Relaxed surfaces of Nb12SbGe3 (Fm-3)

Miller indices refer to the conventional cell with roughly a = 10.3 Å. A slab's termination, or an adsorbate's site, needn't be the most stable one. Unless it was free, the lattice is the bulk crystal's, which may come from another functional.

A (111) slab (12 Ge, 48 Nb and 4 Sb atoms), relaxed in r2SCAN:
64
Lattice="7.3301 0 0 0 12.6961 0 0 0 26.75" pbc="T T F"
Sb 0.007 0.003 7.424
Nb 3.033 0.559 8.308
Nb 5.363 2.338 8.305
Nb 2.625 3.438 8.337
Nb 6.706 6.889 8.346
Nb 6.296 9.799 8.311
Nb 1.654 8.722 8.351
Ge 7.32 4.223 9.055
Ge 3.675 10.588 9.073
Nb 5.467 0.122 9.641
Nb 1.055 1.549 9.646
Nb 4.709 7.883 9.648
Nb 0.824 11.013 9.645
Nb 4.458 4.676 9.651
Nb 1.807 6.501 9.661
Ge 3.672 2.113 10.51
Ge 7.325 8.469 10.525
Nb 6.374 2.577 11.08
Nb 1.91 4.246 11.082
Nb 6.364 5.884 11.069
Nb 2.728 8.917 11.087
Nb 5.575 10.582 11.083
Nb 2.707 12.232 11.1
Ge 7.329 0.001 11.922
Ge 3.666 6.347 11.944
Nb 4.615 0.53 12.606
Nb 1.824 2.093 12.606
Nb 4.558 3.73 12.603
Nb 0.939 6.879 12.605
Nb 5.484 8.438 12.606
Nb 0.909 10.075 12.608
Sb 7.322 4.231 13.366
Sb 3.673 10.581 13.384
Nb 1.841 0.023 14.144
Nb 6.38 1.586 14.144
Nb 2.756 4.738 14.142
Nb 5.511 6.374 14.144
Nb 2.726 7.933 14.145
Nb 6.437 11.082 14.147
Ge 3.666 2.115 14.828
Ge 7.329 8.465 14.806
Nb 0.958 2.581 15.65
Nb 5.42 4.23 15.667
Nb 0.937 5.895 15.663
Nb 4.631 8.929 15.681
Nb 1.755 10.566 15.668
Nb 4.621 12.235 15.67
Ge 7.324 0.003 16.24
Ge 3.67 6.344 16.225
Nb 2.61 0.567 17.104
Nb 5.528 1.994 17.109
Nb 2.841 3.799 17.105
Nb 6.287 6.929 17.102
Nb 1.858 8.311 17.089
Nb 6.537 10.136 17.099
Ge 7.32 4.224 17.677
Ge 3.676 10.589 17.695
Nb 0.632 1.557 18.442
Nb 4.699 5.013 18.439
Nb 2.011 6.09 18.399
Nb 4.289 7.924 18.404
Nb 1.04 11.375 18.413
Nb 5.632 12.474 18.445
Sb 3.658 2.113 19.326

A (111) slab (6 Ge, 24 Nb and 2 Sb atoms), relaxed in r2SCAN with the first 12 atoms held:
32
Lattice="7.3301 0 0 -3.6651 6.3481 0 0 0 25.9684" pbc="T T F"
Nb -0.957 2.622 11.098
Nb 1.873 4.208 11.098
Nb -0.916 5.866 11.098
Ge 0 0 11.879
Nb 4.581 0.576 12.593
Nb 1.873 2.093 12.593
Nb 4.541 3.679 12.593
Sb 0 4.232 13.375
Nb 1.792 0.023 14.157
Nb 6.414 1.54 14.157
Nb 2.789 4.785 14.157
Ge 3.665 2.116 14.871
Sb 0 0 7.414
Nb 2.978 0.513 8.313
Nb 5.397 2.323 8.313
Nb 2.62 3.513 8.313
Ge 0 4.232 9.058
Nb 5.453 0.11 9.639
Nb 1.034 1.57 9.639
Nb 4.508 4.668 9.639
Ge 3.665 2.116 10.461
Nb 0.951 2.587 15.687
Nb -1.9 4.231 15.687
Nb 0.949 5.878 15.687
Ge 0 0 16.257
Nb 2.616 0.595 17.115
Nb 5.507 1.968 17.115
Nb 2.872 3.785 17.115
Ge 0 4.232 17.734
Nb 0.595 1.561 18.428
Nb -2.611 5.052 18.428
Nb 2.016 6.083 18.428

A (100) slab (6 Ge, 24 Nb and 2 Sb atoms), relaxed in r2SCAN with the first 16 atoms held:
32
Lattice="7.3301 0 0 0 7.3301 0 0 0 23.8511" pbc="T T F"
Nb 2.749 2.749 9.924
Nb 4.581 4.581 9.924
Ge 3.665 0 9.982
Nb 0.916 0.916 10.039
Ge 0 3.665 9.982
Nb 6.414 6.414 10.039
Nb 5.538 1.792 11.278
Nb 1.792 5.538 11.278
Ge 0 0 12.573
Nb 2.708 0.876 12.573
Nb 0.876 2.708 12.573
Sb 3.665 3.665 12.573
Nb 6.454 4.622 12.573
Nb 4.622 6.454 12.573
Nb 5.538 1.792 13.868
Nb 1.792 5.538 13.868
Sb 0 0 7.273
Ge 3.665 3.665 7.44
Nb 2.838 0.911 7.556
Nb 0.911 2.838 7.556
Nb 6.419 4.493 7.556
Nb 4.493 6.419 7.556
Nb 5.486 1.844 8.504
Nb 1.844 5.486 8.504
Ge 3.665 0 15.137
Nb 0.883 0.883 15.072
Nb 2.773 2.773 15.139
Ge 0 3.665 15.137
Nb 4.557 4.557 15.139
Nb 6.447 6.447 15.072
Nb 5.471 1.859 16.321
Nb 1.859 5.471 16.321

A (110) slab (9 Ge, 36 Nb and 3 Sb atoms), relaxed in r2SCAN with the first 16 atoms held:
48
Lattice="7.3301 0 0 0 10.3663 0 0 0 24.8992" pbc="T T F"
Nb 2.789 0 11.136
Nb 0.916 2.649 11.095
Nb 2.708 5.183 11.055
Nb 0.916 7.717 11.095
Nb 5.538 3.888 11.971
Nb 5.538 6.478 11.971
Nb 5.457 1.295 12.052
Nb 5.457 9.071 12.052
Nb 2.749 2.534 12.928
Nb 0.876 5.183 12.887
Nb 2.749 7.832 12.928
Nb 0.957 0 12.968
Ge 3.665 0 13.844
Ge 0 2.592 13.844
Sb 3.665 5.183 13.844
Ge 0 7.775 13.844
Nb 6.59 0 7.562
Nb 4.313 2.554 7.607
Nb 6.635 5.183 7.597
Nb 4.313 7.812 7.607
Nb 1.854 1.32 8.465
Nb 1.822 3.89 8.516
Nb 1.822 6.476 8.516
Nb 1.854 9.046 8.465
Nb 4.608 0 9.094
Nb 6.332 2.651 9.1
Nb 4.64 5.183 9.119
Nb 6.332 7.716 9.1
Ge 7.308 5.183 10.217
Sb 7.316 0 10.259
Ge 3.67 2.587 10.252
Ge 3.67 7.779 10.252
Nb 6.313 0 14.747
Nb 4.697 2.516 14.694
Nb 6.354 5.183 14.713
Nb 4.697 7.85 14.694
Nb 1.85 1.295 15.654
Nb 1.786 3.873 15.715
Nb 1.786 6.493 15.715
Nb 1.85 9.071 15.654
Nb 4.391 0 16.602
Nb 6.539 2.664 16.613
Nb 6.539 7.702 16.613
Nb 4.501 5.183 16.694
Ge 3.798 2.623 17.187
Ge 3.798 7.743 17.187
Ge 7.174 5.183 17.253
Sb 7.228 0 17.471

A (311) slab (12 Ge, 48 Nb and 4 Sb atoms), relaxed in r2SCAN with the first 21 atoms held:
64
Lattice="7.3301 0 0 -3.6651 12.1556 0 0 0 27.2483" pbc="T T F"
Sb 3.665 5.525 11.671
Nb 6.414 0.301 12.01
Nb 5.538 3.279 12.044
Nb -0.876 6.391 12.079
Ge 3.665 1.105 12.452
Nb 0.916 1.958 12.791
Nb -1.792 11.014 12.826
Nb 4.622 8.048 12.86
Ge 0 8.84 13.234
Nb 1.792 6.667 13.641
Nb 2.708 9.633 13.607
Nb 2.749 3.567 13.676
Ge 0 4.42 14.015
Nb 5.457 2.247 14.424
Nb 0.876 11.29 14.388
Nb 4.581 5.224 14.458
Sb 0 0 14.796
Nb -0.916 6.931 15.135
Nb 2.789 0.866 15.205
Nb -1.792 9.909 15.169
Ge 3.665 7.735 15.578
Nb 5.152 5.67 7.527
Nb 6.195 2.541 7.697
Ge 3.553 3.471 7.871
Nb 1.698 1.391 8.195
Nb 0.763 4.083 8.263
Nb -2.669 10.054 8.414
Sb 0.079 11.111 8.415
Nb 2.091 9.005 8.901
Nb 2.692 5.837 8.995
Nb 2.952 11.868 9.041
Ge -0.015 6.626 9.373
Nb 4.636 1.424 9.684
Nb 5.516 4.445 9.651
Nb 4.601 7.478 9.728
Ge 0.006 2.22 10.189
Nb 1.803 0.031 10.412
Nb 2.692 3.007 10.481
Nb -0.901 9.12 10.5
Ge 3.692 9.938 10.983
Nb 1.829 7.839 11.21
Nb 0.88 4.714 11.262
Nb 0.964 10.758 11.283
Nb 0.986 2.567 15.955
Nb 1.874 5.492 16.023
Nb 0.9 8.527 15.971
Ge 3.673 3.31 16.289
Nb 2.702 10.207 16.736
Nb 5.46 1.101 16.836
Nb -0.962 4.111 16.759
Ge -0.01 11.032 17.007
Nb 4.478 5.774 17.422
Nb -2.691 11.859 17.569
Nb -1.84 8.776 17.675
Sb -0.021 6.563 18.057
Nb 2.913 1.402 18.212
Nb 2.752 7.503 18.175
Nb 2.037 4.167 18.324
Ge 0.067 2.15 18.535
Nb 4.723 3.12 18.821
Nb 0.829 9.265 18.972
Nb 1.704 11.883 19.054
Ge 3.61 9.872 19.314
Nb -1.08 10.85 19.526

A (211) slab (15 Ge, 60 Nb and 5 Sb atoms), relaxed in r2SCAN:
80
Lattice="7.3301 0 0 0 17.955 0 0 0 24.3955" pbc="T T F"
Nb 6.255 0.708 7.688
Nb 0.968 5.045 7.687
Nb 6.268 9.652 7.712
Nb 1.049 14.134 7.713
Sb 3.705 6.066 7.853
Nb 5.703 3.928 8.003
Nb 1.669 8.528 8.025
Nb 5.609 13.002 8.037
Nb 1.803 17.391 8.002
Ge 3.634 1.525 8.148
Ge 3.622 10.545 8.134
Ge 3.666 15.048 8.098
Nb 0.834 2.225 8.574
Nb 6.585 6.698 8.589
Nb 0.76 11.206 8.582
Nb 6.556 15.645 8.567
Nb 4.638 8.275 9.528
Nb 2.695 12.773 9.503
Nb 4.596 17.211 9.523
Nb 2.693 3.735 9.567
Nb 5.511 2.307 10.042
Nb 1.786 6.785 9.997
Nb 5.543 11.276 10
Nb 1.834 15.743 10.056
Sb 7.327 0.006 10.211
Ge 0.004 4.487 10.197
Ge 7.309 8.993 10.162
Ge 0.024 13.488 10.199
Nb 4.609 5.195 10.588
Nb 2.679 9.657 10.589
Nb 4.631 14.206 10.584
Nb 2.78 0.716 10.68
Nb 6.362 6.781 11.588
Nb 0.897 11.229 11.636
Nb 0.969 2.297 11.673
Nb 6.396 15.705 11.704
Nb 1.909 5.215 12.14
Ge 3.665 2.993 12.198
Ge 3.644 7.484 12.172
Nb 5.469 9.692 12.17
Sb 3.665 11.97 12.198
Nb 1.861 14.248 12.226
Ge 3.686 16.456 12.223
Nb 5.421 0.77 12.256
Nb 6.361 3.688 12.722
Nb 0.934 8.235 12.691
Nb 6.433 12.711 12.76
Nb 0.968 17.159 12.808
Nb 4.55 5.269 13.716
Nb 2.721 0.79 13.808
Nb 2.699 9.734 13.811
Nb 4.651 14.283 13.807
Ge 7.326 1.498 14.198
Sb 0.003 5.979 14.184
Ge 7.307 10.452 14.196
Ge 0.021 14.947 14.234
Nb 5.496 8.197 14.339
Nb 1.819 3.678 14.353
Nb 1.787 12.664 14.396
Nb 5.544 17.155 14.398
Nb 4.637 2.25 14.828
Nb 2.734 6.729 14.873
Nb 4.635 11.167 14.892
Nb 2.692 15.665 14.867
Nb 6.496 3.76 15.821
Nb 0.774 8.295 15.829
Nb 6.57 12.734 15.813
Nb 0.745 17.242 15.806
Ge 3.696 4.46 16.248
Ge 3.664 8.892 16.297
Ge 3.708 13.395 16.262
Nb 1.627 2.057 16.393
Nb 5.527 6.549 16.393
Nb 1.721 10.938 16.358
Nb 5.661 15.412 16.37
Sb 3.625 17.874 16.543
Nb 6.362 0.94 16.709
Nb 1.075 5.277 16.707
Nb 6.281 9.806 16.683
Nb 1.062 14.288 16.684

A (331) slab (15 Ge, 60 Nb and 5 Sb atoms), relaxed in r2SCAN with the first 31 atoms held:
80
Lattice="7.3301 0 0 3.6651 15.9756 0 0 0 27.1857" pbc="T T F"
Nb 1.873 2.513 11.472
Nb 8.246 14.56 11.498
Nb 4.622 6.526 11.551
Ge 3.665 9.249 11.809
Nb 6.414 4.05 12.094
Nb 2.789 11.991 12.146
Nb 5.538 15.967 12.067
Ge 7.33 6.727 12.404
Nb 4.541 1.462 12.661
Nb 8.246 9.403 12.714
Nb 5.457 13.462 12.741
Ge 3.665 4.204 12.998
Nb 2.708 6.928 13.256
Nb 5.457 10.941 13.335
Nb 10.079 14.869 13.309
Sb 7.33 1.682 13.593
Nb 8.246 4.47 13.877
Nb 5.538 8.398 13.851
Nb 8.287 12.411 13.929
Ge 7.33 15.135 14.187
Nb 5.538 5.877 14.445
Nb 2.789 1.901 14.525
Nb 2.749 9.936 14.472
Ge 3.665 12.612 14.782
Nb 8.206 7.348 15.039
Nb 5.457 3.372 15.119
Nb 4.581 15.289 15.092
Ge 7.33 10.09 15.376
Nb 6.373 12.813 15.635
Nb 5.457 0.851 15.713
Nb 2.749 4.779 15.687
Nb 3.056 0.192 7.595
Nb 4.287 13.5 8.175
Nb 5.334 1.832 8.258
Ge 7.236 8.416 8.511
Nb 2.606 2.794 8.613
Nb 6.627 11.025 8.624
Nb 9.186 15.249 8.706
Sb 3.726 5.879 8.831
Nb 1.008 0.49 9.111
Nb 4.505 8.661 9.177
Nb 9.174 12.711 9.241
Ge 7.335 3.349 9.585
Nb 6.348 14.122 9.598
Nb 6.598 6.093 9.714
Nb 9.143 10.089 9.777
Ge 3.653 0.796 10.148
Nb 4.626 11.547 10.171
Nb 4.493 3.504 10.282
Nb 1.828 7.597 10.367
Ge 3.672 14.282 10.718
Nb 6.385 1.025 10.852
Nb 1.785 5.083 10.947
Nb 6.31 8.996 10.971
Sb 7.318 11.785 11.276
Sb 3.642 7.571 15.948
Nb 4.705 10.335 16.186
Nb 9.224 14.259 16.244
Nb 0.943 2.343 16.331
Ge 7.311 5.051 16.477
Nb 6.356 7.75 16.841
Nb 9.185 11.751 16.816
Nb 6.499 15.84 16.903
Ge 3.681 2.565 17.037
Nb 9.146 9.281 17.501
Nb 4.417 13.265 17.458
Ge 0.005 0.022 17.603
Nb 4.631 5.219 17.577
Nb 1.731 6.667 17.986
Nb 6.313 2.834 18.085
Nb 6.547 10.671 18.091
Sb 7.295 13.461 18.35
Nb 1.817 4.095 18.475
Nb 4.719 0.548 18.567
Nb 4.567 8.331 18.635
Ge 3.823 10.912 18.635
Nb 2.007 1.543 18.937
Nb 6.673 5.782 19.074
Ge 7.247 8.4 19.308
Nb 4.29 3.175 19.591

A (210) slab (15 Ge, 60 Nb and 5 Sb atoms), relaxed in r2SCAN with the first 30 atoms held:
80
Lattice="10.3663 0 0 5.1832 11.5899 0 0 0 26.2671" pbc="T T F"
Ge 5.183 6.954 11.395
Sb 10.366 6.954 11.395
Nb 10.366 11.565 11.923
Nb 10.366 0.026 12.026
Nb 3.888 4.687 12.529
Nb 6.478 4.687 12.529
Nb 2.534 1.739 12.555
Nb 7.832 1.739 12.555
Nb 9.071 4.585 12.58
Nb 11.662 4.585 12.58
Nb 7.717 7.533 12.554
Nb 13.015 7.533 12.554
Ge 7.775 10.431 12.554
Ge 12.958 10.431 12.554
Nb 5.183 9.246 13.083
Nb 10.366 9.297 13.185
Sb 5.183 2.318 13.713
Ge 10.366 2.318 13.713
Nb 5.183 6.929 14.241
Nb 10.366 6.98 14.344
Nb 1.295 0.051 14.847
Nb 9.071 0.051 14.847
Nb 2.534 2.897 14.872
Nb 7.832 2.897 14.872
Ge 2.592 5.795 14.872
Ge 7.775 5.795 14.872
Nb 7.832 8.693 14.873
Nb 12.9 8.693 14.873
Nb 9.071 11.538 14.898
Nb 11.662 11.538 14.898
Nb 10.366 9.362 7.502
Nb 2.614 5.02 7.991
Nb 7.752 5.02 7.991
Ge 7.837 8.09 8.011
Ge 12.895 8.09 8.011
Nb 7.967 10.885 8
Nb 12.766 10.885 8
Nb 3.813 2.301 8.091
Nb 6.553 2.301 8.091
Nb 1.415 2.403 8.087
Nb 8.952 2.403 8.087
Nb 10.366 7.046 8.576
Nb 5.183 7.191 8.603
Sb 5.183 11.541 8.959
Ge 10.366 11.581 9.152
Nb 10.366 4.6 9.498
Nb 5.183 4.735 9.557
Nb 2.646 0.595 10.179
Nb 7.721 0.595 10.179
Nb 7.72 6.335 10.166
Nb 13.013 6.335 10.166
Nb 9.063 9.324 10.234
Nb 11.669 9.324 10.234
Ge 2.6 3.508 10.333
Ge 7.767 3.508 10.333
Nb 6.473 9.243 10.258
Nb 14.26 9.243 10.258
Nb 5.183 2.336 10.758
Nb 10.366 2.314 10.813
Nb 5.183 4.642 15.41
Nb 10.366 4.57 15.406
Ge 10.366 9.28 15.919
Sb 5.183 9.271 16.082
Nb 5.183 2.327 16.64
Nb 10.366 2.255 16.567
Ge 2.614 1.18 17.094
Ge 7.752 1.18 17.094
Nb 3.855 6.84 17.089
Nb 6.511 6.84 17.089
Nb 9.074 7.038 17.052
Nb 11.659 7.038 17.052
Nb 2.655 4.233 17.233
Nb 7.711 4.233 17.233
Nb 7.976 9.959 17.201
Nb 12.757 9.959 17.201
Nb 10.366 0.064 17.573
Nb 10.366 11.417 17.686
Ge 5.183 4.657 18.109
Sb 10.366 4.67 18.334
Nb 10.366 9.083 18.592

A (312) slab (24 Ge, 96 Nb and 8 Sb atoms), relaxed in r2SCAN:
128
Lattice="12.6961 0 0 4.232 15.8348 0 0 0 26.4924" pbc="T T F"
Nb 7.216 14.438 7.572
Nb 10.02 14.899 7.733
Nb 12.309 12.369 8.202
Nb 9.171 12.522 8.271
Sb 6.311 3.317 8.352
Nb 3.963 1.132 8.534
Nb 12.632 9.665 8.529
Ge 14.853 11.214 8.47
Nb 8.251 5.481 8.63
Nb 4.03 13.224 8.611
Ge 12.716 15.229 8.591
Ge 4.263 7.41 8.728
Nb 9.196 2.106 8.825
Nb 4.783 10.048 8.762
Nb 8.012 10.135 8.896
Nb 12.17 2.354 8.991
Nb 9.955 7.716 9.437
Nb 5.868 15.646 9.385
Nb 11.17 0.121 9.516
Nb 6.904 7.925 9.528
Sb 12.71 6.763 9.634
Nb 6.326 12.746 9.705
Nb 6.238 0.801 9.798
Nb 10.388 4.763 9.813
Nb 14.828 8.8 9.778
Ge 2.124 2.784 9.92
Ge 10.583 10.72 9.929
Ge 8.46 14.621 9.98
Nb 2.818 5.56 10.083
Nb 11.095 13.536 10.118
Nb 14.373 13.572 10.063
Nb 5.839 5.695 10.181
Nb 8.009 3.386 10.762
Nb 3.716 11.294 10.791
Nb 13.248 11.265 10.817
Nb 4.721 3.44 10.863
Nb 12.631 4.176 11.111
Nb 8.477 0.393 11.176
Ge 10.569 2.258 11.239
Sb 6.33 10.17 11.237
Nb 8.483 12.107 11.174
Ge 4.246 14.084 11.246
Ge 8.448 6.212 11.268
Nb 4.13 8.22 11.299
Nb 0.47 1.096 11.431
Nb 3.734 1.091 11.443
Nb 9.014 8.99 11.516
Nb 12.188 9.032 11.538
Nb 11.086 6.806 12.172
Nb 14.337 6.777 12.17
Nb 6.862 14.675 12.221
Nb 10.098 14.717 12.247
Nb 2.115 3.777 12.517
Nb 14.859 15.577 12.53
Ge 6.337 1.705 12.55
Ge 4.22 5.679 12.562
Nb 6.351 7.581 12.552
Ge 14.783 9.621 12.601
Nb 10.582 11.579 12.614
Sb 12.751 13.558 12.578
Nb 6.795 4.517 12.844
Nb 10.101 4.52 12.829
Nb 5.835 12.438 12.941
Nb 15.374 12.393 12.929
Nb 8.977 2.265 13.551
Nb 12.134 2.31 13.563
Nb 8.017 10.187 13.648
Nb 4.711 10.184 13.663
Sb 2.061 1.146 13.915
Nb 4.23 3.124 13.878
Ge 12.725 5.083 13.891
Nb 8.461 7.123 13.941
Ge 10.592 9.024 13.93
Ge 8.475 12.999 13.942
Nb 12.697 10.927 13.976
Nb 4.185 14.961 13.963
Nb 8.946 15.822 14.245
Nb 7.95 0.029 14.272
Nb 3.726 7.898 14.321
Nb 13.171 7.927 14.323
Nb 2.624 5.672 14.954
Nb 5.798 5.714 14.976
Nb 11.078 13.613 15.049
Nb 14.342 13.607 15.062
Ge 10.566 0.62 15.247
Nb 10.682 6.484 15.193
Ge 6.364 8.491 15.225
Nb 6.329 2.597 15.319
Sb 8.482 4.534 15.255
Ge 4.243 12.446 15.253
Nb 6.335 14.311 15.316
Nb 14.877 10.528 15.381
Nb 10.091 11.263 15.63
Nb 1.564 3.438 15.676
Nb 11.096 3.409 15.701
Nb 6.803 11.317 15.73
Nb 8.973 9.009 16.311
Nb 0.44 1.131 16.43
Nb 3.717 1.168 16.374
Nb 11.994 9.144 16.41
Ge 6.352 0.083 16.512
Ge 4.229 3.984 16.564
Ge 12.688 11.919 16.573
Nb 12.681 5.903 16.715
Nb 4.424 9.94 16.68
Nb 8.575 13.903 16.694
Nb 8.486 1.958 16.787
Sb 14.798 7.941 16.858
Nb 7.908 6.778 16.964
Nb 16.339 14.583 16.976
Nb 4.857 6.988 17.055
Nb 13.176 14.893 17.108
Nb 15.339 12.35 17.501
Nb 6.8 4.569 17.597
Nb 10.03 4.655 17.73
Nb 5.617 12.597 17.668
Ge 10.549 7.293 17.765
Nb 10.782 1.479 17.881
Nb 6.562 9.223 17.862
Ge 6.328 15.31 17.901
Ge 12.656 3.49 18.022
Nb 2.18 5.039 17.964
Nb 10.849 13.572 17.958
Sb 8.501 11.387 18.141
Nb 5.641 2.182 18.221
Nb 2.503 2.335 18.291
Nb 9.024 15.639 18.759
Nb 7.596 0.266 18.92

A (201) slab (15 Ge, 60 Nb and 5 Sb atoms), relaxed in r2SCAN with the first 32 atoms held:
80
Lattice="10.3663 0 0 -5.1832 11.5899 0 0 0 25.8421" pbc="T T F"
Ge -2.592 8.113 10.918
Ge 2.592 8.113 10.918
Nb 2.534 3.477 11.498
Nb 7.832 3.477 11.498
Nb -1.295 10.457 12.026
Nb 1.295 10.457 12.026
Nb 5.183 1.687 12.051
Nb 0 1.79 12.103
Ge 0 4.636 12.077
Sb 5.183 4.636 12.077
Nb 0 7.482 12.052
Nb 5.183 7.585 12.104
Nb -3.888 10.405 12.129
Nb 3.888 10.405 12.129
Nb -2.534 5.794 12.657
Nb 2.534 5.794 12.657
Ge 2.592 1.159 13.236
Ge 7.775 1.159 13.236
Nb -2.649 8.113 13.816
Nb 2.649 8.113 13.816
Nb -1.295 3.503 14.344
Nb 1.295 3.503 14.344
Nb 0 0.528 14.37
Nb 5.183 0.631 14.422
Nb 3.888 3.451 14.447
Nb 6.478 3.451 14.447
Nb 0 6.323 14.369
Nb 5.183 6.426 14.421
Sb 0 9.272 14.395
Ge 5.183 9.272 14.395
Nb -2.649 10.43 14.975
Nb 2.649 10.43 14.975
Sb 0 7.021 7.28
Nb 0 4.096 7.52
Ge 5.183 7.096 7.504
Nb 5.183 9.943 7.518
Nb 0 10.117 7.542
Nb 1.221 1.238 7.586
Nb 3.96 1.222 7.639
Nb 6.407 1.222 7.639
Nb 9.145 1.238 7.586
Nb 5.183 4.342 7.591
Nb -2.662 7.877 8.135
Nb 2.662 7.877 8.135
Ge 2.584 3.485 8.652
Ge 7.782 3.485 8.652
Nb -2.546 10.363 9.077
Nb 2.546 10.363 9.077
Nb 0 2.935 9.722
Nb 5.183 2.888 9.668
Nb 3.859 5.804 9.678
Nb 6.507 5.804 9.678
Nb 5.183 8.719 9.725
Nb 0 8.762 9.683
Nb -1.286 5.772 9.758
Nb 1.286 5.772 9.758
Ge 0 11.579 9.832
Sb 5.183 11.578 9.857
Nb 2.629 1.189 10.315
Nb 7.737 1.189 10.315
Ge -2.587 5.793 15.413
Ge 2.587 5.793 15.413
Nb 2.654 1.131 16.159
Nb 7.713 1.131 16.159
Nb 3.896 8.059 16.625
Nb 6.47 8.059 16.625
Ge 5.183 2.265 16.669
Nb -1.327 8.021 16.673
Nb 1.327 8.021 16.673
Sb 0 2.24 16.771
Nb 0 5.192 16.779
Nb 5.183 5.169 16.813
Nb 5.183 10.757 16.79
Nb 0 10.926 16.856
Nb 2.638 3.704 17.192
Nb 7.728 3.704 17.192
Ge -2.565 10.335 17.619
Ge 2.565 10.335 17.619
Nb -2.581 5.923 18.097
Nb 2.581 5.923 18.097

A (321) slab (24 Ge, 96 Nb and 8 Sb atoms), relaxed in r2SCAN with the first 48 atoms held:
128
Lattice="12.6961 0 0 -4.232 15.8348 0 0 0 25.8615" pbc="T T F"
Nb 5.866 13.019 11.215
Nb 2.622 13.058 11.23
Nb 11.133 5.04 11.261
Nb 1.54 5.077 11.276
Nb 2.093 9.872 11.545
Nb -2.14 13.83 11.546
Ge 6.348 0 11.592
Nb 10.604 2.005 11.637
Ge 8.464 3.959 11.592
Nb 6.371 5.963 11.638
Sb -2.116 7.917 11.592
Ge 0 11.876 11.592
Nb -2.669 10.795 11.922
Nb 6.924 10.758 11.907
Nb 2.598 2.816 11.968
Nb 5.842 2.777 11.953
Nb 0.506 0.616 12.616
Nb 3.75 0.578 12.6
Nb 4.785 8.433 12.646
Nb 7.888 8.47 12.661
Nb 8.44 1.389 12.931
Nb 8.441 13.265 12.93
Ge 0 3.393 12.977
Nb 4.256 5.398 13.023
Ge 2.116 7.352 12.977
Nb 0.023 9.356 13.023
Sb 4.232 11.311 12.977
Ge 6.348 15.269 12.977
Nb -0.506 6.17 13.338
Nb 0.576 14.151 13.292
Nb 3.679 14.188 13.307
Nb 8.946 6.209 13.354
Nb 6.854 4.009 14.001
Nb 10.098 3.971 13.985
Nb -1.563 11.826 14.032
Nb 1.54 11.863 14.047
Nb 6.325 0.823 14.316
Nb 2.092 4.782 14.316
Ge 4.232 2.828 14.362
Ge 6.348 6.786 14.362
Nb -2.092 8.791 14.408
Ge 8.464 10.745 14.362
Nb 6.371 12.749 14.408
Sb -2.116 14.704 14.362
Nb 1.563 1.747 14.693
Nb 11.156 1.71 14.678
Nb 2.598 9.602 14.739
Nb 5.842 9.564 14.723
Sb 0.073 13.583 7.498
Nb 4.409 3.535 7.629
Ge 6.192 1.579 7.715
Ge 8.42 5.699 7.71
Nb 0.223 7.557 7.724
Ge -2.221 9.468 7.679
Nb 8.651 11.569 7.705
Nb 3.533 0.512 7.839
Nb 7.797 8.328 7.833
Nb 0.615 0.689 8.062
Nb 4.754 8.53 8.063
Nb 2.561 6.169 8.488
Nb 5.807 6.35 8.545
Nb 6.881 13.827 8.531
Nb -2.698 14.212 8.614
Sb 10.513 1.137 8.744
Nb 10.596 6.989 8.785
Nb 2.218 3.055 8.852
Ge -0.008 5.088 8.904
Ge 2.12 9.02 8.931
Nb 6.514 10.986 8.862
Nb 2.311 14.999 8.852
Ge 4.208 12.941 8.983
Nb 6.862 3.951 9.121
Nb 9.862 3.954 9.153
Nb 1.525 11.759 9.157
Nb -1.647 11.879 9.165
Nb -0.464 9.626 9.816
Nb 4.666 1.625 9.919
Nb 7.903 1.706 9.932
Nb 8.891 9.61 9.868
Nb 4.25 10.419 10.11
Nb 0.068 2.536 10.179
Nb 0.064 14.47 10.244
Ge 2.132 0.546 10.327
Sb 4.233 4.522 10.285
Nb 8.485 6.529 10.27
Ge 6.357 8.467 10.309
Ge 8.483 12.438 10.287
Nb 0.537 7.325 10.539
Nb 3.696 7.354 10.528
Nb 7.956 15.22 10.465
Nb 4.712 15.244 10.559
Nb 3.776 7.345 15.402
Nb 4.773 15.266 15.437
Nb 0.538 7.415 15.461
Nb 7.927 15.286 15.461
Ge 10.582 6.263 15.59
Ge -0.007 10.198 15.647
Ge 2.092 14.126 15.61
Nb -0.055 4.279 15.725
Sb 8.475 2.277 15.76
Nb 8.399 8.158 15.835
Nb 4.234 12.177 15.796
Nb 4.196 0.266 15.872
Nb 4.809 4.976 15.985
Nb 8.977 12.91 16.043
Nb 7.988 5.25 16.136
Nb -0.48 12.988 16.253
Nb 5.72 2.775 16.646
Nb 2.789 2.836 16.733
Nb -2.626 10.677 16.664
Nb 6.909 10.858 16.711
Nb 6.086 7.701 16.938
Ge -0.022 1.845 17.016
Ge 4.209 9.7 17.01
Nb -2.334 15.676 17.029
Nb 10.455 3.904 17.052
Nb 1.954 11.658 17.063
Ge 6.394 13.585 17.054
Sb 2.197 5.683 17.228
Nb 10.317 0.474 17.345
Nb -1.438 8.456 17.296
Nb 6.993 0.361 17.397
Nb 1.53 8.827 17.456
Nb 3.753 14.018 17.833
Nb -0.636 6.029 17.875
Nb 9.316 6.48 17.979
Nb 0.836 14.362 18.012
Nb -0.186 10.965 18.231
